Relaxed crystal structures

V15SbSi8O56 (R3), relaxed in r2SCAN:
{"group": "R3", "cell": {"a": 11.498, "c": 28.269}, "sites": [["V", "3a", 0, 0, 0], ["V", "3a", 0, 0, 0.1246], ["V", "3a", 0, 0, 0.504], ["V", "9b", 0.003, 0.2545, 0.2539], ["V", "9b", 0.0042, 0.754, 0.8787], ["V", "9b", 0.0845, 0.4147, 0.4181], ["V", "9b", 0.0835, 0.6701, 0.0438], ["Sb", "3a", 0, 0, 0.6323], ["Si", "3a", 0, 0, 0.3154], ["Si", "3a", 0, 0, 0.8141], ["Si", "9b", 0.0004, 0.4999, 0.8154], ["Si", "9b", 0.1669, 0.8305, 0.6493], ["O", "3a", 0, 0, 0.0624], ["O", "3a", 0, 0, 0.5658], ["O", "9b", 0.0025, 0.4416, 0.3739], ["O", "9b", 0.0044, 0.3595, 0.792], ["O", "9b", 0.008, 0.498, 0.5687], ["O", "9b", 0.0123, 0.2988, 0.6258], ["O", "9b", 0.0126, 0.4471, 0.8727], ["O", "9b", 0.0276, 0.6898, 0.1732], ["O", "9b", 0.0301, 0.1365, 0.7774], ["O", "9b", 0.0313, 0.138, 0.2791], ["O", "9b", 0.0421, 0.8748, 0.6544], ["O", "9b", 0.0465, 0.6729, 0.6722], ["O", "9b", 0.0693, 0.9109, 0.1445], ["O", "9b", 0.1141, 0.7669, 0.092], ["O", "9b", 0.1141, 0.7686, 0.5909], ["O", "9b", 0.1363, 0.107, 0.8509], ["O", "9b", 0.1378, 0.1049, 0.3518], ["O", "9b", 0.1564, 0.0463, 0.9809], ["O", "9b", 0.1588, 0.0682, 0.4851], ["O", "9b", 0.1659, 0.827, 0.3945]]}

SnV16Si7O56 (R-3), relaxed in r2SCAN:
{"group": "R-3", "cell": {"a": 11.553, "c": 28.421}, "sites": [["Sn", "3a", 0, 0, 0], ["V", "6c", 0, 0, 0.1828], ["V", "6c", 0, 0, 0.3072], ["V", "18f", 0.0104, 0.2553, 0.5645], ["V", "18f", 0.0096, 0.7472, 0.9358], ["Si", "3b", 0, 0, 0.5], ["Si", "9d", 0.5, 0, 0.5], ["Si", "9e", 0.5, 0, 0], ["O", "6c", 0, 0, 0.2442], ["O", "18f", 0.0083, 0.8801, 0.4642], ["O", "18f", 0.0091, 0.6405, 0.4717], ["O", "18f", 0.0095, 0.5019, 0.7469], ["O", "18f", 0.0115, 0.4336, 0.4452], ["O", "18f", 0.0174, 0.7033, 0.3109], ["O", "18f", 0.0286, 0.5689, 0.0568], ["O", "18f", 0.0532, 0.1577, 0.3255], ["O", "18f", 0.0648, 0.9017, 0.9577], ["O", "18f", 0.0762, 0.1585, 0.8376]]}

V16Si7CO56 (R-3), relaxed in r2SCAN:
{"group": "R-3", "cell": {"a": 11.445, "c": 27.976}, "sites": [["V", "6c", 0, 0, 0.1835], ["V", "6c", 0, 0, 0.3087], ["V", "18f", 0.0009, 0.243, 0.5605], ["V", "18f", 0.0012, 0.7489, 0.9373], ["Si", "3a", 0, 0, 0], ["Si", "9d", 0.5, 0, 0.5], ["Si", "9e", 0.5, 0, 0], ["C", "3b", 0, 0, 0.5], ["O", "6c", 0, 0, 0.2457], ["O", "18f", 0.0008, 0.5572, 0.5586], ["O", "18f", 0.003, 0.505, 0.248], ["O", "18f", 0.0119, 0.6997, 0.8107], ["O", "18f", 0.0141, 0.6987, 0.3123], ["O", "18f", 0.0248, 0.5639, 0.0588], ["O", "18f", 0.0266, 0.901, 0.4662], ["O", "18f", 0.0316, 0.8946, 0.9628], ["O", "18f", 0.0545, 0.1586, 0.3273], ["O", "18f", 0.0591, 0.1588, 0.836]]}

V15Si8O52(AsO4) (R3), relaxed in r2SCAN:
{"group": "R3", "cell": {"a": 11.467, "c": 28.221}, "sites": [["V", "3a", 0, 0, 0], ["V", "3a", 0, 0, 0.1248], ["V", "3a", 0, 0, 0.5088], ["V", "9b", 0.0004, 0.751, 0.8799], ["V", "9b", 0.0009, 0.2491, 0.7534], ["V", "9b", 0.0007, 0.2525, 0.2546], ["V", "9b", 0.0013, 0.7497, 0.3784], ["Si", "3a", 0, 0, 0.3164], ["Si", "3a", 0, 0, 0.817], ["Si", "9b", 0.0005, 0.5008, 0.8163], ["Si", "9b", 0.0047, 0.5036, 0.3161], ["As", "3a", 0, 0, 0.6326], ["O", "3a", 0, 0, 0.0626], ["O", "3a", 0, 0, 0.5718], ["O", "9b", 0.0081, 0.4478, 0.3742], ["O", "9b", 0.0089, 0.5015, 0.5698], ["O", "9b", 0.0095, 0.3633, 0.7928], ["O", "9b", 0.0116, 0.301, 0.6268], ["O", "9b", 0.0169, 0.45, 0.8735], ["O", "9b", 0.0278, 0.6866, 0.1732], ["O", "9b", 0.0294, 0.1367, 0.2801], ["O", "9b", 0.0352, 0.1385, 0.7804], ["O", "9b", 0.0376, 0.6796, 0.6722], ["O", "9b", 0.043, 0.8901, 0.6529], ["O", "9b", 0.0628, 0.9047, 0.1449], ["O", "9b", 0.1097, 0.7738, 0.5914], ["O", "9b", 0.1159, 0.7659, 0.0926], ["O", "9b", 0.1361, 0.1068, 0.3529], ["O", "9b", 0.1385, 0.1029, 0.8539], ["O", "9b", 0.1579, 0.0644, 0.4884], ["O", "9b", 0.1598, 0.0562, 0.9817], ["O", "9b", 0.1691, 0.8285, 0.3976]]}

GeV16Si7O56 (R-3), relaxed in r2SCAN:
{"group": "R-3", "cell": {"a": 11.536, "c": 28.3}, "sites": [["Ge", "3a", 0, 0, 0], ["V", "6c", 0, 0, 0.1849], ["V", "6c", 0, 0, 0.3094], ["V", "18f", 0.0047, 0.254, 0.9372], ["V", "18f", 0.0059, 0.7519, 0.5636], ["Si", "3b", 0, 0, 0.5], ["Si", "9d", 0.5, 0, 0.5], ["Si", "9e", 0.5, 0, 0], ["O", "6c", 0, 0, 0.2468], ["O", "18f", 0.0015, 0.4363, 0.5567], ["O", "18f", 0.0094, 0.5039, 0.7481], ["O", "18f", 0.0156, 0.1309, 0.4638], ["O", "18f", 0.0164, 0.3669, 0.9775], ["O", "18f", 0.0164, 0.3695, 0.4746], ["O", "18f", 0.0205, 0.4549, 0.0574], ["O", "18f", 0.0506, 0.1491, 0.9613], ["O", "18f", 0.0572, 0.8991, 0.3281], ["O", "18f", 0.0637, 0.9054, 0.8347]]}

NbV15Si8O56 (R3), relaxed in r2SCAN:
{"group": "R3", "cell": {"a": 11.545, "c": 28.251}, "sites": [["Nb", "3a", 0, 0, 0], ["V", "3a", 0, 0, 0.1282], ["V", "3a", 0, 0, 0.5014], ["V", "3a", 0, 0, 0.6259], ["V", "9b", 0.003, 0.2525, 0.877], ["V", "9b", 0.0029, 0.7506, 0.2514], ["V", "9b", 0.0828, 0.4156, 0.0425], ["V", "9b", 0.0861, 0.6692, 0.4177], ["Si", "3a", 0, 0, 0.3136], ["Si", "3a", 0, 0, 0.8153], ["Si", "9b", 0.0001, 0.4993, 0.8134], ["Si", "9b", 0.0058, 0.5028, 0.3128], ["O", "3a", 0, 0, 0.0663], ["O", "3a", 0, 0, 0.5635], ["O", "9b", 0.0024, 0.5036, 0.5664], ["O", "9b", 0.0099, 0.7091, 0.6232], ["O", "9b", 0.0119, 0.5644, 0.8706], ["O", "9b", 0.014, 0.6471, 0.7892], ["O", "9b", 0.0186, 0.5663, 0.371], ["O", "9b", 0.0271, 0.8917, 0.7788], ["O", "9b", 0.0298, 0.3447, 0.17], ["O", "9b", 0.0318, 0.8946, 0.2771], ["O", "9b", 0.0366, 0.3545, 0.6699], ["O", "9b", 0.0487, 0.1553, 0.6455], ["O", "9b", 0.0616, 0.1588, 0.1458], ["O", "9b", 0.1094, 0.3384, 0.5884], ["O", "9b", 0.1127, 0.3432, 0.0891], ["O", "9b", 0.1356, 0.0283, 0.8519], ["O", "9b", 0.1368, 0.0306, 0.3501], ["O", "9b", 0.1587, 0.0943, 0.4823], ["O", "9b", 0.1652, 0.3351, 0.3965], ["O", "9b", 0.1687, 0.1115, 0.9791]]}

TaV15Si8O56 (R3), relaxed in r2SCAN:
{"group": "R3", "cell": {"a": 11.547, "c": 28.248}, "sites": [["Ta", "3a", 0, 0, 0], ["V", "3a", 0, 0, 0.1281], ["V", "3a", 0, 0, 0.501], ["V", "3a", 0, 0, 0.6255], ["V", "9b", 0.0029, 0.2526, 0.8767], ["V", "9b", 0.0028, 0.7507, 0.2511], ["V", "9b", 0.0828, 0.4159, 0.0423], ["V", "9b", 0.086, 0.6691, 0.4176], ["Si", "3a", 0, 0, 0.3133], ["Si", "3a", 0, 0, 0.8151], ["Si", "9b", 0, 0.4993, 0.8131], ["Si", "9b", 0.0057, 0.5027, 0.3125], ["O", "3a", 0, 0, 0.066], ["O", "3a", 0, 0, 0.5631], ["O", "9b", 0.0021, 0.5033, 0.566], ["O", "9b", 0.0101, 0.7089, 0.6228], ["O", "9b", 0.012, 0.5642, 0.8703], ["O", "9b", 0.0148, 0.6474, 0.789], ["O", "9b", 0.0189, 0.5665, 0.3707], ["O", "9b", 0.0272, 0.8917, 0.7786], ["O", "9b", 0.0299, 0.345, 0.1696], ["O", "9b", 0.0317, 0.8945, 0.2769], ["O", "9b", 0.0358, 0.3535, 0.6697], ["O", "9b", 0.0491, 0.1553, 0.6451], ["O", "9b", 0.061, 0.1587, 0.1456], ["O", "9b", 0.109, 0.3381, 0.5881], ["O", "9b", 0.1127, 0.3428, 0.0888], ["O", "9b", 0.1356, 0.0283, 0.8517], ["O", "9b", 0.1367, 0.0305, 0.3499], ["O", "9b", 0.1587, 0.0946, 0.4819], ["O", "9b", 0.1652, 0.3347, 0.3965], ["O", "9b", 0.1691, 0.1107, 0.9789]]}
